Relaxed crystal structures

HoPdSn (Pnma), relaxed in r2SCAN:
{"group": "Pnma", "cell": {"a": 7.153, "b": 4.606, "c": 7.899}, "sites": [["Ho", "4c", -0.0093, 0.25, 0.2077], ["Pd", "4c", 0.2035, 0.25, 0.5829], ["Sn", "4c", 0.3032, 0.25, 0.9117]]}

HoPdSn (P-62m), relaxed in r2SCAN:
{"group": "P-62m", "cell": {"a": 7.464, "c": 3.982}, "sites": [["Ho", "3f", 0.4072, 0, 0], ["Pd", "1a", 0, 0, 0], ["Pd", "2d", "1/3", "2/3", 0.5], ["Sn", "3g", 0.7419, 0, 0.5]]}

CePdSn (P-62m), relaxed in r2SCAN:
{"group": "P-62m", "cell": {"a": 7.616, "c": 4.185}, "sites": [["Ce", "3f", 0.4157, 0, 0], ["Pd", "1a", 0, 0, 0], ["Pd", "2d", "1/3", "2/3", 0.5], ["Sn", "3g", 0.7512, 0, 0.5]]}
